Relaxed structures from a DFT study of HfCp(NMe2)3 adsorbed on bare C54-TiSi2(001)

They can include metastable forms and reference structures, such as a clean host or a free molecule. Learned potentials proposed many of the starting structures, and made any amorphous part.

A slab (11 C, 23 H, 1 Hf, 3 N, 64 Si and 32 Ti atoms), relaxed in r2SCAN+rVV10 with the first 48 atoms held:
134
Lattice="12.5473 0 0 -1.763 12.492 0 0 0 30" pbc="T T F"
Si 4.962 0.254 5
Ti 2.242 0.781 5
Si 12.07 1.307 5
Si 9.447 1.816 5
Ti 6.727 2.342 5
Si 4.008 2.869 5
Si 1.384 3.377 5
Ti 11.212 3.904 5
Si 8.493 4.43 5
Si 5.869 4.939 5
Ti 3.15 5.465 5
Si 0.43 5.992 5
Si 10.354 6.5 5
Ti 7.635 7.027 5
Si 4.915 7.553 5
Si 2.292 8.062 5
Ti -0.428 8.588 5
Si 9.4 9.115 5
Si 6.776 9.623 5
Ti 4.057 10.15 5
Si 1.337 10.676 5
Si -1.286 11.184 5
Ti 8.542 11.711 5
Si 5.822 12.238 5
Ti 0 0 7.127
Si 9.828 0.527 7.127
Si 7.204 1.035 7.127
Ti 4.485 1.562 7.127
Si 1.765 2.088 7.127
Si 11.689 2.596 7.127
Ti 8.97 3.123 7.127
Si 6.25 3.65 7.127
Si 3.627 4.158 7.127
Ti 0.907 4.684 7.127
Si 10.735 5.211 7.127
Si 8.112 5.719 7.127
Ti 5.392 6.246 7.127
Si 2.673 6.773 7.127
Si 0.049 7.281 7.127
Ti 9.877 7.808 7.127
Si 7.157 8.334 7.127
Si 4.534 8.842 7.127
Ti 1.815 9.369 7.127
Si -0.905 9.896 7.127
Si 9.019 10.404 7.127
Ti 6.299 10.931 7.127
Si 3.58 11.457 7.127
Si 0.956 11.965 7.127
Ti 6.277 0.02 9.224
Si 8.044 2.07 9.241
Ti 2.694 3.127 9.24
Si 4.466 5.181 9.241
Si 8.951 6.753 9.219
Si 7.255 11.96 9.249
Si 3.543 0.555 9.326
Si 0.929 1.033 9.256
Ti 10.769 1.549 9.306
Si 5.417 2.563 9.279
Si -0.02 3.675 9.268
Si 9.895 4.15 9.252
Ti 7.174 4.678 9.32
Si 1.824 5.707 9.341
Ti 11.659 6.265 9.29
Si 6.293 7.284 9.26
Ti 3.607 7.821 9.338
Ti 8.064 9.372 9.309
Si 5.349 9.965 9.277
Si 2.711 10.487 9.27
Ti 0.029 10.929 9.306
Si 9.883 11.393 9.29
Si 0.888 8.331 9.374
Si 10.833 8.818 9.37
Si 4.114 6.297 11.33
Si 8.642 7.897 11.273
Ti 5.779 8.622 11.33
Si -0.454 12.366 11.345
Si 11.271 0.104 11.359
Ti 8.579 0.79 11.382
Si 5.892 1.271 11.389
Si 3.108 1.924 11.435
Ti 0.395 2.343 11.38
Si 10.24 2.983 11.384
Si 7.685 3.208 11.354
Ti 4.984 3.862 11.384
Si 2.249 4.316 11.442
Si -0.477 4.887 11.353
Ti 9.327 5.431 11.351
Si 6.647 6.165 11.42
Si 3.126 9.359 11.351
Si 7.457 10.778 11.362
Si 4.949 11.316 11.434
Si 0.535 9.627 11.499
Ti 1.329 6.976 11.63
Si 11.167 7.38 11.618
Ti 10.362 10.089 11.634
Ti 2.274 11.802 11.566
H 4.564 0.281 13.635
H 8.14 9.134 13.711
N 1.144 6.929 13.808
H 3.04 7.891 13.823
N 10.207 9.672 13.785
H 9.265 7.772 13.925
H 1.113 4.804 13.978
H 3.1 6.126 14.028
Hf -0.263 8.712 14.001
H 10.675 11.738 14.021
C 2.174 11.954 13.989
H -0.473 5.586 14.096
H 8.944 11.361 14.072
C 9.077 8.813 14.192
H 3.657 10.322 14.249
H 1.976 0.461 14.296
C 2.54 7.035 14.28
C 0.58 5.681 14.366
C 2.651 10.689 14.395
C 9.941 11.012 14.365
C 0.834 12.079 14.428
C 1.619 10.031 15.082
C 0.488 10.913 15.116
H 8.902 8.855 15.27
H 2.612 7.157 15.368
H 0.654 5.658 15.454
H 9.967 11.002 15.461
H 1.765 9.168 15.717
H -0.385 10.794 15.742
N -0.671 8.239 16.01
H 1.137 7.192 16.393
H 10.17 9.445 16.36
C 0.271 7.588 16.907
C 10.879 8.825 16.888
H 10.313 8.05 17.426
H -0.2 6.761 17.457
H 0.638 8.302 17.662
H -1.19 9.455 17.656

A slab (11 C, 23 H, 1 Hf, 3 N, 64 Si and 32 Ti atoms), relaxed in r2SCAN+rVV10 with the first 48 atoms held:
134
Lattice="12.5473 0 0 -1.763 12.492 0 0 0 30" pbc="T T F"
Si 4.962 0.254 5
Ti 2.242 0.781 5
Si 12.07 1.307 5
Si 9.447 1.816 5
Ti 6.727 2.342 5
Si 4.008 2.869 5
Si 1.384 3.377 5
Ti 11.212 3.904 5
Si 8.493 4.43 5
Si 5.869 4.939 5
Ti 3.15 5.465 5
Si 0.43 5.992 5
Si 10.354 6.5 5
Ti 7.635 7.027 5
Si 4.915 7.553 5
Si 2.292 8.062 5
Ti -0.428 8.588 5
Si 9.4 9.115 5
Si 6.776 9.623 5
Ti 4.057 10.15 5
Si 1.337 10.676 5
Si -1.286 11.184 5
Ti 8.542 11.711 5
Si 5.822 12.238 5
Ti 0 0 7.127
Si 9.828 0.527 7.127
Si 7.204 1.035 7.127
Ti 4.485 1.562 7.127
Si 1.765 2.088 7.127
Si 11.689 2.596 7.127
Ti 8.97 3.123 7.127
Si 6.25 3.65 7.127
Si 3.627 4.158 7.127
Ti 0.907 4.684 7.127
Si 10.735 5.211 7.127
Si 8.112 5.719 7.127
Ti 5.392 6.246 7.127
Si 2.673 6.773 7.127
Si 0.049 7.281 7.127
Ti 9.877 7.808 7.127
Si 7.157 8.334 7.127
Si 4.534 8.842 7.127
Ti 1.815 9.369 7.127
Si -0.905 9.896 7.127
Si 9.019 10.404 7.127
Ti 6.299 10.931 7.127
Si 3.58 11.457 7.127
Si 0.956 11.965 7.127
Ti 6.274 0.001 9.239
Ti 11.664 6.246 9.239
Ti 8.089 9.369 9.246
Si 3.544 0.574 9.305
Si 0.908 1.071 9.257
Ti 10.757 1.562 9.337
Si 8.059 2.055 9.259
Si 5.43 2.546 9.289
Ti 2.697 3.123 9.251
Si -0.035 3.699 9.288
Si 9.881 4.188 9.261
Ti 7.183 4.685 9.348
Si 4.481 5.176 9.26
Si 1.848 5.674 9.307
Si 8.932 6.826 9.288
Si 6.302 7.311 9.259
Ti 3.605 7.806 9.343
Si 0.909 8.293 9.269
Si 10.822 8.797 9.305
Si 5.353 9.947 9.286
Si 2.71 10.452 9.268
Ti 0.025 10.928 9.348
Si 9.879 11.414 9.273
Si 7.25 11.912 9.289
Si 11.291 0.07 11.388
Ti 8.618 0.742 11.39
Si 5.882 1.206 11.44
Ti 0.373 2.393 11.393
Si 10.235 3.069 11.396
Si 7.724 3.169 11.394
Ti 5.031 3.856 11.392
Si -0.476 5.039 11.436
Ti 9.329 5.506 11.383
Si 6.637 6.199 11.398
Si 4.121 6.281 11.388
Ti 1.432 6.977 11.438
Si 11.221 7.422 11.443
Ti 5.748 8.627 11.383
Si 3.084 9.329 11.374
Si 0.554 9.408 11.384
Ti 10.404 10.106 11.443
Si 4.981 11.312 11.438
Ti 2.201 11.762 11.435
Si -0.5 12.461 11.373
Si 3.113 1.943 11.479
Si 2.293 4.297 11.48
Si 8.49 8.172 11.457
Si 7.637 10.544 11.461
H 1.08 6.426 13.503
H 10.113 10.767 13.472
H 2.957 11.678 13.463
H 10.723 9.078 13.833
H 1.177 11.906 13.842
H 2.221 7.813 13.867
C 1.522 7.086 14.294
C 10.442 10.046 14.264
C 2.169 11.699 14.259
H 4.131 9.897 14.423
H 0.229 0.117 14.535
H 11.582 6.277 14.5
H 4.229 0.078 14.865
H 2.101 6.379 14.909
H 9.522 9.898 14.852
N 0.459 7.74 15.012
N 2.18 10.458 14.989
N -1.025 10.623 15.018
C 3.534 10.063 15.332
C -0.572 6.788 15.39
C -1.345 11.981 15.418
Hf 0.541 9.601 15.85
H 11.134 7.293 15.871
H 3.536 9.13 15.902
H 4.053 10.829 15.93
H -0.516 12.435 15.967
H -0.194 6.017 16.081
H 10.305 12.027 16.055
H -0.697 7.725 18.132
H 1.98 7.829 18.081
C -0.101 8.624 18.112
C 1.315 8.68 18.092
C -0.592 9.949 18.112
C 1.696 10.039 18.08
H 10.916 10.242 18.119
H 2.706 10.418 18.06
C 0.518 10.824 18.09
H 0.479 11.903 18.09

A slab (11 C, 23 H, 1 Hf, 3 N, 64 Si and 32 Ti atoms), relaxed in rev-vdW-DF2 with the first 48 atoms held:
134
Lattice="12.6175 0 0 -1.7729 12.5619 0 0 0 30.168" pbc="T T F"
Si 4.99 0.255 5.028
Ti 2.255 0.785 5.028
Si 12.138 1.314 5.028
Si 9.5 1.826 5.028
Ti 6.765 2.355 5.028
Si 4.03 2.885 5.028
Si 1.392 3.396 5.028
Ti 11.275 3.926 5.028
Si 8.541 4.455 5.028
Si 5.902 4.967 5.028
Ti 3.168 5.496 5.028
Si 0.432 6.026 5.028
Si 10.412 6.536 5.028
Ti 7.678 7.066 5.028
Si 4.942 7.595 5.028
Si 2.305 8.107 5.028
Ti -0.43 8.636 5.028
Si 9.453 9.166 5.028
Si 6.814 9.677 5.028
Ti 4.08 10.207 5.028
Si 1.344 10.736 5.028
Si -1.293 11.247 5.028
Ti 8.59 11.777 5.028
Si 5.855 12.306 5.028
Ti 0 0 7.167
Si 9.883 0.53 7.167
Si 7.244 1.041 7.167
Ti 4.51 1.571 7.167
Si 1.775 2.1 7.167
Si 11.755 2.611 7.167
Ti 9.02 3.141 7.167
Si 6.285 3.67 7.167
Si 3.647 4.181 7.167
Ti 0.912 4.71 7.167
Si 10.795 5.24 7.167
Si 8.157 5.751 7.167
Ti 5.422 6.281 7.167
Si 2.688 6.811 7.167
Si 0.049 7.322 7.167
Ti 9.932 7.852 7.167
Si 7.197 8.381 7.167
Si 4.559 8.892 7.167
Ti 1.825 9.421 7.167
Si -0.91 9.951 7.167
Si 9.069 10.462 7.167
Ti 6.334 10.992 7.167
Si 3.6 11.521 7.167
Si 0.961 12.032 7.167
Si 3.596 0.516 9.342
Si 0.939 1.003 9.322
Ti 10.812 1.571 9.288
Si 8.076 2.143 9.33
Si 5.419 2.639 9.295
Ti 2.702 3.155 9.346
Si 0.009 3.645 9.284
Si 9.956 4.135 9.327
Ti 7.224 4.699 9.289
Si 4.467 5.253 9.303
Si 9.034 6.758 9.276
Si 6.349 7.265 9.32
Ti 3.637 7.854 9.333
Si 5.416 9.952 9.304
Si 2.752 10.479 9.338
Ti 0.03 10.997 9.318
Si 7.257 12.055 9.299
Ti 6.323 0.005 9.365
Si 1.814 5.799 9.361
Ti 11.719 6.303 9.392
Si 0.886 8.415 9.415
Si 10.861 8.907 9.425
Ti 8.115 9.421 9.383
Si 9.921 11.534 9.382
Ti 8.5 0.82 11.43
Si 5.826 1.502 11.402
Si 3.202 1.748 11.433
Ti 0.487 2.331 11.431
Ti 4.904 3.936 11.442
Si -0.437 4.764 11.362
Ti 9.486 5.428 11.42
Si 4.202 6.473 11.415
Si 8.59 7.844 11.358
Ti 5.924 8.599 11.389
Si 3.107 9.245 11.425
Si 7.625 10.937 11.424
Si 5.079 11.078 11.446
Si -0.466 12.317 11.443
Si 11.248 0.381 11.491
Si 10.353 2.795 11.509
Si 7.627 3.478 11.502
Si 2.183 4.564 11.458
Si 6.777 5.903 11.533
Si 11.141 7.661 11.61
Si 0.48 9.823 11.568
Ti 2.356 11.805 11.571
Ti 1.269 7.098 11.66
Ti 10.373 10.234 11.686
H 4.9 0.109 13.663
N 0.929 7.014 13.838
H 8.148 9.444 13.776
H 11.794 5.81 13.93
H 2.924 7.771 13.946
N 10.239 9.92 13.851
H 0.707 4.892 14.006
H 9.241 8.041 13.989
C 2.417 11.911 14.014
H 2.79 5.993 14.084
Hf -0.324 8.914 14.057
H 9.057 11.683 14.121
H 10.817 11.967 14.056
H 2.327 0.548 14.321
C 0.202 5.822 14.33
C 9.083 9.094 14.263
H 3.736 10.129 14.287
C 2.317 6.953 14.361
C 2.766 10.602 14.432
C 10.042 11.281 14.418
C 1.091 12.174 14.457
C 1.674 10.055 15.135
C 0.628 11.047 15.159
H 8.909 9.138 15.35
H 0.132 5.8 15.428
H 2.369 7.027 15.462
H 10.07 11.288 15.522
H 1.744 9.189 15.79
H -0.253 11.031 15.799
N -0.767 8.457 16.081
H 10.221 9.781 16.446
H 0.922 7.202 16.45
C 0.111 7.709 16.973
C 10.907 9.119 16.971
H -0.451 6.942 17.543
H 10.299 8.382 17.533
H 0.573 8.385 17.724
H -1.175 9.729 17.73

A slab (11 C, 23 H, 1 Hf, 3 N, 64 Si and 32 Ti atoms), relaxed in vdW-DF2 with the first 48 atoms held:
134
Lattice="12.8861 0 0 -1.8106 12.8293 0 0 0 30.81" pbc="T T F"
Si 5.096 0.261 5.135
Ti 2.303 0.802 5.135
Si 12.396 1.342 5.135
Si 9.702 1.865 5.135
Ti 6.909 2.405 5.135
Si 4.116 2.946 5.135
Si 1.421 3.468 5.135
Ti 11.515 4.009 5.135
Si 8.722 4.55 5.135
Si 6.028 5.072 5.135
Ti 3.235 5.613 5.135
Si 0.442 6.154 5.135
Si 10.634 6.676 5.135
Ti 7.841 7.217 5.135
Si 5.048 7.757 5.135
Si 2.354 8.28 5.135
Ti -0.44 8.82 5.135
Si 9.654 9.361 5.135
Si 6.959 9.883 5.135
Ti 4.166 10.424 5.135
Si 1.373 10.964 5.135
Si -1.321 11.486 5.135
Ti 8.773 12.027 5.135
Si 5.979 12.568 5.135
Ti 0 0 7.319
Si 10.093 0.541 7.319
Si 7.399 1.063 7.319
Ti 4.606 1.604 7.319
Si 1.813 2.144 7.319
Si 12.005 2.666 7.319
Ti 9.212 3.207 7.319
Si 6.419 3.749 7.319
Si 3.725 4.27 7.319
Ti 0.931 4.811 7.319
Si 11.025 5.352 7.319
Si 8.331 5.873 7.319
Ti 5.538 6.415 7.319
Si 2.745 6.956 7.319
Si 0.05 7.478 7.319
Ti 10.144 8.019 7.319
Si 7.35 8.559 7.319
Si 4.656 9.081 7.319
Ti 1.864 9.622 7.319
Si -0.929 10.163 7.319
Si 9.262 10.685 7.319
Ti 6.469 11.226 7.319
Si 3.677 11.766 7.319
Si 0.982 12.288 7.319
Si 9.162 6.905 9.403
Si 5.506 10.224 9.427
Si 3.842 0.464 9.474
Si 0.832 1.088 9.476
Ti 11.055 1.604 9.547
Si 8.243 2.197 9.474
Si 5.551 2.579 9.55
Si -0.006 3.818 9.492
Si 10.161 4.225 9.472
Si 4.534 5.322 9.533
Si 6.415 7.56 9.475
Si 11.187 9.151 9.478
Si 2.841 10.66 9.498
Si 7.455 12.242 9.476
Ti 4.683 12.819 9.496
Ti 2.775 3.176 9.605
Ti 7.338 4.877 9.619
Si 1.859 5.899 9.571
Ti 11.902 6.499 9.597
Ti 3.737 7.953 9.557
Si 0.834 8.579 9.643
Ti 8.294 9.599 9.583
Ti 0.046 11.244 9.553
Si 10.192 11.732 9.575
Si 2.331 0.672 11.298
Si 9.938 8.123 11.344
Ti 8.942 0.871 11.542
Ti 0.368 2.453 11.631
Ti 9.629 5.56 11.559
Ti 5.733 9.018 11.578
Si 3.031 9.381 11.594
Si 7.762 11.134 11.644
Si 11.761 0.122 11.69
Si 10.465 3.114 11.67
Si 7.893 3.303 11.657
Ti 5.039 3.847 11.674
Si 2.244 4.778 11.702
Si -0.498 4.924 11.706
Si 4.974 6.446 11.674
Si 7.467 7.048 11.653
Ti 2.563 11.94 11.722
Si 6.213 1.308 11.83
Si 0.576 9.903 11.752
Ti 1.281 7.225 11.935
Ti 10.7 10.448 11.866
Si 5.309 11.894 11.999
Si 2.848 2.689 12.585
Si 11.591 6.933 12.631
H 4.654 0.227 13.93
N 10.626 10.072 14.048
H 9.399 8.298 14.093
H 0.259 12.569 14.138
N 1.511 7.322 14.172
H 3.206 8.649 14.219
H 3.616 6.923 14.28
H 8.502 9.812 14.261
Hf -0.197 8.894 14.448
C 2.405 12.192 14.416
C 9.431 9.293 14.529
H -1.572 12.065 14.511
H 1.939 5.27 14.647
C 2.901 7.684 14.614
C 1.038 11.963 14.567
H 0.217 5.666 14.664
H 9.586 11.821 14.723
C 10.569 11.351 14.843
C 1.208 6.042 14.909
C 3.116 11.281 15.28
H 10.553 6.688 15.43
H 4.191 11.227 15.376
C 0.849 10.85 15.487
H 9.46 9.194 15.621
H 2.956 7.73 15.71
H 10.708 11.154 15.916
H 1.26 6.208 15.992
C 2.194 10.511 15.96
N -0.888 8.039 16.221
H 0.01 10.88 16.182
C 11.013 6.948 16.381
H 2.426 9.766 16.706
H 11.498 6.045 16.78
H 10.221 7.236 17.086
C -0.311 8.348 17.549
H 0.443 9.13 17.495
H 0.16 7.457 17.988
H -1.093 8.683 18.245

A slab (11 C, 23 H, 1 Hf, 3 N, 64 Si and 32 Ti atoms), relaxed in optB88-vdW with the first 48 atoms held:
134
Lattice="12.6778 0 0 -1.7814 12.6219 0 0 0 30.312" pbc="T T F"
Si 5.014 0.257 5.052
Ti 2.265 0.789 5.052
Si 12.195 1.321 5.052
Si 9.545 1.835 5.052
Ti 6.797 2.366 5.052
Si 4.05 2.899 5.052
Si 1.398 3.412 5.052
Ti 11.329 3.945 5.052
Si 8.581 4.476 5.052
Si 5.93 4.99 5.052
Ti 3.183 5.522 5.052
Si 0.434 6.054 5.052
Si 10.462 6.568 5.052
Ti 7.714 7.1 5.052
Si 4.966 7.632 5.052
Si 2.316 8.146 5.052
Ti -0.433 8.677 5.052
Si 9.498 9.21 5.052
Si 6.847 9.723 5.052
Ti 4.099 10.256 5.052
Si 1.351 10.787 5.052
Si -1.299 11.3 5.052
Ti 8.631 11.833 5.052
Si 5.883 12.365 5.052
Ti 0 0 7.201
Si 9.93 0.532 7.201
Si 7.279 1.046 7.201
Ti 4.532 1.578 7.201
Si 1.783 2.11 7.201
Si 11.811 2.623 7.201
Ti 9.063 3.156 7.201
Si 6.315 3.688 7.201
Si 3.665 4.201 7.201
Ti 0.916 4.733 7.201
Si 10.847 5.265 7.201
Si 8.196 5.779 7.201
Ti 5.448 6.311 7.201
Si 2.701 6.843 7.201
Si 0.049 7.357 7.201
Ti 9.98 7.889 7.201
Si 7.231 8.421 7.201
Si 4.581 8.934 7.201
Ti 1.834 9.466 7.201
Si -0.914 9.999 7.201
Si 9.113 10.512 7.201
Ti 6.364 11.045 7.201
Si 3.617 11.576 7.201
Si 0.966 12.089 7.201
Ti 6.344 0.021 9.311
Si 0.927 1.039 9.346
Si 8.139 2.1 9.331
Ti 2.718 3.163 9.325
Si 9.985 4.193 9.34
Si 4.519 5.24 9.334
Si 9.05 6.83 9.305
Si 7.328 12.072 9.341
Si 3.59 0.571 9.423
Ti 10.882 1.562 9.414
Si 5.462 2.586 9.369
Si -0.014 3.729 9.36
Ti 7.245 4.73 9.419
Si 1.834 5.768 9.437
Ti 11.779 6.336 9.375
Si 6.351 7.359 9.35
Ti 3.648 7.9 9.431
Ti 8.145 9.472 9.397
Si 5.408 10.072 9.359
Si 2.731 10.59 9.359
Ti 0.036 11.044 9.405
Si 10 11.497 9.378
Si 0.904 8.415 9.477
Si 10.953 8.906 9.456
Ti 9.406 5.49 11.435
Si 4.173 6.358 11.446
Si 8.789 8 11.374
Ti 5.827 8.715 11.414
Si 11.401 0.054 11.467
Ti 8.68 0.796 11.454
Si 5.956 1.279 11.507
Ti 0.388 2.371 11.459
Si 10.335 3.038 11.496
Si 7.761 3.226 11.475
Ti 5.036 3.901 11.47
Si -0.499 4.951 11.479
Si 6.73 6.264 11.537
Si 3.158 9.459 11.457
Si 7.504 10.878 11.49
Si -0.452 12.515 11.461
Si 3.13 1.969 11.56
Si 2.266 4.362 11.557
Si 0.554 9.713 11.614
Si 5.007 11.438 11.55
Ti 2.3 11.92 11.645
Ti 1.336 7.041 11.732
Ti 10.491 10.175 11.726
Si 11.293 7.377 11.787
H 4.6 0.261 13.738
H 8.255 9.235 13.803
N 1.179 6.996 13.924
H 3.073 7.986 13.917
N 10.335 9.764 13.898
H 9.374 7.861 14.047
H 1.171 4.858 14.085
H 3.158 6.216 14.136
Hf -0.252 8.789 14.126
H 10.82 11.835 14.137
C 2.196 12.055 14.09
H -0.427 5.629 14.244
H 9.081 11.468 14.206
C 9.188 8.91 14.3
H 2.004 0.426 14.406
C 2.586 7.123 14.387
H 3.7 10.433 14.364
C 0.636 5.731 14.49
C 2.687 10.794 14.508
C 10.083 11.11 14.489
C 0.852 12.174 14.538
C 1.659 10.129 15.207
C 0.517 11.006 15.239
H 8.996 8.965 15.38
H 2.664 7.255 15.479
H 0.739 5.702 15.582
H 10.121 11.095 15.59
H 1.822 9.28 15.861
H -0.345 10.896 15.889
N -0.651 8.311 16.147
H 1.177 7.279 16.532
H 10.291 9.492 16.495
C 0.297 7.656 17.047
C 11.006 8.874 17.026
H 10.443 8.079 17.549
H -0.171 6.809 17.58
H 0.648 8.366 17.821
H -1.209 9.504 17.811

The free adsorbate (11 C, 23 H, 1 Hf and 3 N atoms), relaxed in optB88-vdW:
38
pbc="F F F"
Hf 0.158 0.229 -0.155
C 1.275 2.552 -0.204
C 2.31 1.61 -0.447
C 2.047 0.982 -1.689
C 0.848 1.536 -2.215
C 0.377 2.511 -1.3
H 1.185 3.198 0.661
H 3.148 1.398 0.208
H 2.649 0.213 -2.158
H 0.382 1.259 -3.155
H -0.52 3.11 -1.409
C 0.407 -1.415 2.392
N 0.716 -0.116 1.795
C 1.406 0.717 2.766
H 1.324 -1.93 2.732
H -0.248 -1.302 3.275
H -0.102 -2.065 1.671
H 1.653 1.697 2.349
H 0.784 0.883 3.665
H 2.345 0.244 3.11
C -0.925 -2.416 -1.515
N 0.184 -1.664 -0.954
C 1.438 -2.389 -1.09
H -1.865 -1.872 -1.379
H -0.788 -2.609 -2.596
H -1.028 -3.403 -1.025
H 1.709 -2.564 -2.149
H 2.264 -1.841 -0.617
H 1.381 -3.379 -0.6
C -2.668 0.956 -1.177
N -1.861 0.563 -0.033
C -2.658 0.536 1.184
H -3.099 1.968 -1.051
H -2.075 0.955 -2.101
H -3.512 0.26 -1.33
H -2.043 0.245 2.041
H -3.495 -0.182 1.099
H -3.102 1.526 1.401

A slab (64 Si and 32 Ti atoms), relaxed in rev-vdW-DF2 with the first 48 atoms held:
96
Lattice="12.6175 0 0 -1.7729 12.5619 0 0 0 30.168" pbc="T T F"
Si 4.99 0.255 5.028
Ti 2.255 0.785 5.028
Si 12.138 1.314 5.028
Si 9.5 1.826 5.028
Ti 6.765 2.355 5.028
Si 4.03 2.885 5.028
Si 1.392 3.396 5.028
Ti 11.275 3.926 5.028
Si 8.541 4.455 5.028
Si 5.902 4.967 5.028
Ti 3.168 5.496 5.028
Si 0.432 6.026 5.028
Si 10.412 6.536 5.028
Ti 7.678 7.066 5.028
Si 4.942 7.595 5.028
Si 2.305 8.107 5.028
Ti -0.43 8.636 5.028
Si 9.453 9.166 5.028
Si 6.814 9.677 5.028
Ti 4.08 10.207 5.028
Si 1.344 10.736 5.028
Si -1.293 11.247 5.028
Ti 8.59 11.777 5.028
Si 5.855 12.306 5.028
Ti 0 0 7.167
Si 9.883 0.53 7.167
Si 7.244 1.041 7.167
Ti 4.51 1.571 7.167
Si 1.775 2.1 7.167
Si 11.755 2.611 7.167
Ti 9.02 3.141 7.167
Si 6.285 3.67 7.167
Si 3.647 4.181 7.167
Ti 0.912 4.71 7.167
Si 10.795 5.24 7.167
Si 8.157 5.751 7.167
Ti 5.422 6.281 7.167
Si 2.688 6.811 7.167
Si 0.049 7.322 7.167
Ti 9.932 7.852 7.167
Si 7.197 8.381 7.167
Si 4.559 8.892 7.167
Ti 1.825 9.421 7.167
Si -0.91 9.951 7.167
Si 9.069 10.462 7.167
Ti 6.334 10.992 7.167
Si 3.6 11.521 7.167
Si 0.961 12.032 7.167
Si 3.601 0.501 9.314
Si 0.945 0.989 9.341
Ti 10.819 1.57 9.3
Si 8.076 2.15 9.342
Si 5.418 2.64 9.315
Si 0.004 3.641 9.315
Si 9.964 4.13 9.341
Ti 7.221 4.711 9.3
Si 4.477 5.291 9.341
Si 1.82 5.78 9.314
Si 9.024 6.782 9.315
Si 6.366 7.272 9.34
Ti 3.623 7.851 9.301
Si 0.881 8.43 9.34
Si 10.841 8.921 9.316
Si 5.426 9.924 9.314
Si 2.769 10.412 9.341
Ti 0.027 10.991 9.3
Si 9.9 11.571 9.341
Si 7.243 12.063 9.315
Ti 6.308 0.001 9.393
Ti 2.711 3.141 9.393
Ti -0.886 6.281 9.392
Ti 8.133 9.422 9.392
Ti 8.486 0.828 11.446
Ti 0.535 2.312 11.443
Ti 4.887 3.966 11.444
Ti 9.554 5.454 11.444
Ti 1.288 7.107 11.444
Ti 5.958 8.595 11.442
Ti 10.313 10.25 11.445
Ti 2.361 11.737 11.443
Si 11.252 0.375 11.532
Si 5.783 1.514 11.459
Si 3.238 1.629 11.458
Si 10.384 2.767 11.532
Si 7.655 3.513 11.529
Si 2.186 4.653 11.46
Si -0.362 4.768 11.46
Si 6.783 5.911 11.528
Si 4.056 6.655 11.532
Si 11.203 7.791 11.46
Si 8.661 7.911 11.459
Si 3.187 9.049 11.532
Si 0.462 9.793 11.53
Si 7.609 10.934 11.46
Si 5.064 11.051 11.46
Si -0.405 12.188 11.53

A slab (64 Si and 32 Ti atoms), relaxed in vdW-DF2 with the first 48 atoms held:
96
Lattice="12.8861 0 0 -1.8106 12.8293 0 0 0 30.81" pbc="T T F"
Si 5.096 0.261 5.135
Ti 2.303 0.802 5.135
Si 12.396 1.342 5.135
Si 9.702 1.865 5.135
Ti 6.909 2.405 5.135
Si 4.116 2.946 5.135
Si 1.421 3.468 5.135
Ti 11.515 4.009 5.135
Si 8.722 4.55 5.135
Si 6.028 5.072 5.135
Ti 3.235 5.613 5.135
Si 0.442 6.154 5.135
Si 10.634 6.676 5.135
Ti 7.841 7.217 5.135
Si 5.048 7.757 5.135
Si 2.354 8.28 5.135
Ti -0.44 8.82 5.135
Si 9.654 9.361 5.135
Si 6.959 9.883 5.135
Ti 4.166 10.424 5.135
Si 1.373 10.964 5.135
Si -1.321 11.486 5.135
Ti 8.773 12.027 5.135
Si 5.979 12.568 5.135
Ti 0 0 7.319
Si 10.093 0.541 7.319
Si 7.399 1.063 7.319
Ti 4.606 1.604 7.319
Si 1.813 2.144 7.319
Si 12.005 2.666 7.319
Ti 9.212 3.207 7.319
Si 6.419 3.749 7.319
Si 3.725 4.27 7.319
Ti 0.931 4.811 7.319
Si 11.025 5.352 7.319
Si 8.331 5.873 7.319
Ti 5.538 6.415 7.319
Si 2.745 6.956 7.319
Si 0.05 7.478 7.319
Ti 10.144 8.019 7.319
Si 7.35 8.559 7.319
Si 4.656 9.081 7.319
Ti 1.864 9.622 7.319
Si -0.929 10.163 7.319
Si 9.262 10.685 7.319
Ti 6.469 11.226 7.319
Si 3.677 11.766 7.319
Si 0.982 12.288 7.319
Si 11.109 9.108 9.446
Si 5.512 10.207 9.399
Ti 6.476 0 9.531
Si 3.804 0.483 9.475
Si 0.87 1.064 9.5
Si 8.234 2.208 9.486
Si 5.558 2.592 9.55
Si -0.008 3.799 9.492
Si 10.147 4.226 9.479
Si 9.21 6.948 9.455
Si 6.39 7.581 9.466
Si 0.848 8.615 9.549
Si 2.846 10.587 9.495
Ti 0.031 11.248 9.498
Si 10.161 11.777 9.544
Si 7.435 12.249 9.485
Ti 11.059 1.592 9.557
Ti 2.768 3.186 9.629
Ti 7.338 4.906 9.639
Si 4.514 5.341 9.558
Si 1.904 5.836 9.581
Ti 11.926 6.462 9.595
Ti 3.724 7.956 9.551
Ti 8.281 9.601 9.582
Si 2.349 0.623 11.392
Ti 8.953 0.886 11.551
Ti 0.366 2.398 11.628
Ti 9.674 5.57 11.597
Si 7.574 7.179 11.59
Si 10.007 8.144 11.57
Ti 5.686 9.084 11.582
Ti 10.907 10.463 11.598
Ti 2.646 11.906 11.589
Si 10.456 3.102 11.66
Si 7.897 3.323 11.667
Ti 5.056 3.881 11.671
Si -0.549 4.845 11.697
Si 5.09 6.49 11.694
Ti 1.196 7.261 11.663
Si 0.662 9.939 11.705
Si 7.775 11.161 11.657
Si 11.682 0.013 11.771
Si 2.979 9.243 11.758
Si 6.193 1.38 11.915
Si 2.045 4.789 11.863
Si 5.275 12.025 12.145
Si 2.878 2.733 12.539
Si 11.715 6.874 12.732
